Relaxed structures: In0.125Al0.75Ga0.125As/In0.125Al0.125Ga0.75As0.0625P0.9375 on GaAs(001)

Each layer is strained to the substrate's lattice, and an alloy is one quasirandom cell.

Bulk In0.125Al0.75Ga0.125As, strained in its (001) plane (12 Al, 16 As, 2 Ga and 2 In atoms), relaxed in r2SCAN+rVV10:
32
Lattice="7.9917 0 0 0 7.9917 0 0 0 11.5528" pbc="T T T"
In 0.023 0.014 0.698
Al 3.976 0.016 0.7
Al 0.017 3.98 0.698
Al 3.978 3.981 0.7
As 5.996 3.9 2.08
As 5.9 0.092 2.165
As 1.996 3.997 2.167
As 2.097 7.989 2.254
Al 2.011 2.013 3.63
Ga 5.982 2.014 3.635
Al 2.011 5.978 3.636
In 5.98 5.972 3.637
As 0.003 2.002 5.057
As 3.993 2.012 5.076
As 0.094 5.989 5.141
As 3.897 5.987 5.163
Ga 0.012 0.016 6.523
Al 3.986 0.02 6.52
Al 0.011 3.98 6.524
Al 3.985 3.982 6.519
As 5.99 0.001 7.944
As 2.01 3.984 7.941
As 5.982 3.996 7.922
As 2.003 0.011 7.964
Al 2.012 2.011 9.361
Al 5.976 2.012 9.36
Al 2.015 5.979 9.364
Al 5.978 5.981 9.363
As 0.008 2.096 10.72
As 0.001 5.897 10.744
As 3.982 1.997 10.807
As 3.996 5.995 10.831

Bulk In0.125Al0.125Ga0.75As0.0625P0.9375, strained in its (001) plane (2 Al, 1 As, 12 Ga, 2 In and 15 P atoms), relaxed in r2SCAN+rVV10:
32
Lattice="7.9917 0 0 0 7.9917 0 0 0 10.7448" pbc="T T T"
Ga 4.008 3.986 0.646
Ga 4.011 0.013 0.651
Ga 7.974 4.019 0.672
Al 7.978 7.96 0.686
P 2.005 0.091 1.945
P 2.013 3.908 1.92
P 5.971 4.002 1.998
P 5.986 7.983 2.025
Al 2.017 2.017 3.331
Ga 5.978 2.015 3.336
In 2.021 5.979 3.346
Ga 5.965 5.974 3.35
P 0.002 2.097 4.617
P 3.999 2 4.703
P 7.893 5.899 4.701
P 4.089 5.995 4.783
Ga 4.017 0.007 6.066
In 7.977 0.022 6.066
Ga 4.014 3.99 6.061
Ga 7.972 3.981 6.064
P 2.006 4.003 7.376
P 5.985 3.989 7.404
P 5.896 0.002 7.482
P 2.1 7.984 7.453
Ga 2.059 2.014 8.714
Ga 5.934 2.013 8.718
Ga 2.018 5.978 8.753
Ga 5.975 5.976 8.759
As 7.979 1.991 10.048
P 4.009 2.012 10.074
P 0 5.993 10.074
P 3.997 5.982 10.097

A superlattice of the two layers (21 Al, 25 As, 20 Ga, 7 In and 23 P atoms), relaxed in r2SCAN:
96
Lattice="7.9917 0 0 0 7.9917 0 0 0 33.4515" pbc="T T T"
In 0.007 0.04 0.732
Al 3.999 0.045 0.729
Al 3.998 3.954 0.736
Al 7.988 3.953 0.717
As 5.999 3.869 2.123
As 5.9 0.116 2.212
As 1.991 3.99 2.169
As 2.102 0.002 2.26
Al 2.011 2.014 3.642
Al 2.013 5.976 3.636
In 5.983 5.968 3.641
Ga 5.984 2.014 3.689
As 0.014 2.002 5.081
As 3.983 2.011 5.099
As 0.098 5.989 5.144
As 3.897 5.986 5.166
Ga 0.017 0.012 6.531
Al 3.984 0.015 6.528
Al 0.016 3.984 6.534
Al 3.984 3.985 6.528
As 5.991 0 7.946
As 2.013 3.985 7.947
As 5.983 3.997 7.924
As 2.006 0.008 7.971
Al 2.014 2.01 9.361
Al 5.977 2.011 9.359
Al 2.017 5.979 9.363
Al 5.98 5.981 9.362
As 0.011 2.095 10.717
As 0.004 5.896 10.734
As 3.983 1.996 10.804
As 3.996 5.996 10.823
In 0.028 0.008 12.241
Al 3.973 0.012 12.243
Al 0.023 3.984 12.24
Al 3.978 3.985 12.24
As 5.997 3.913 13.607
As 5.9 0.082 13.696
As 2 4.002 13.711
As 2.098 7.984 13.805
Ga 5.983 2.018 15.138
Al 2.006 2.016 15.166
Al 2.011 5.973 15.191
In 5.984 5.971 15.181
As 4.012 2.013 16.574
As 7.972 1.992 16.558
As 0.093 5.996 16.695
As 3.905 5.987 16.712
Ga 4 0.046 18.046
Al 7.984 0.039 18.049
Ga 4 3.957 18.041
Ga 7.984 3.953 18.036
P 1.994 0.128 19.338
P 2.007 3.872 19.313
P 5.992 0.009 19.393
P 5.979 3.988 19.366
Al 2.014 2.017 20.748
Ga 5.977 2.017 20.723
In 2.011 5.98 20.697
Ga 5.975 5.976 20.707
P 7.985 2.098 22.01
P 4.004 2.001 22.093
P 7.893 5.901 22.072
P 4.087 5.996 22.135
Ga 4.018 0.002 23.439
In 7.974 0.018 23.444
Ga 4.014 3.998 23.433
Ga 7.968 3.987 23.441
P 2.005 4.006 24.749
P 5.982 3.993 24.779
P 2.1 7.983 24.826
P 5.893 0.001 24.857
Ga 2.058 2.014 26.088
Ga 5.932 2.014 26.093
Ga 2.017 5.979 26.125
Ga 5.973 5.977 26.13
P 4.007 2.012 27.449
As 7.978 1.991 27.425
P 7.988 5.993 27.441
P 3.997 5.981 27.465
Ga 4.011 0.008 28.764
Ga 4.008 3.99 28.76
Ga 7.972 4.025 28.787
Al 7.974 7.954 28.801
P 2.013 3.921 30.029
P 2.005 0.074 30.052
P 5.969 4.008 30.117
P 5.982 7.977 30.141
Al 2.012 2.013 31.408
Ga 5.976 2.013 31.442
In 2.027 5.978 31.482
Ga 5.961 5.976 31.48
P 0.019 2.093 32.7
P 3.974 2.003 32.789
P 7.889 5.897 32.84
P 4.096 5.993 32.949
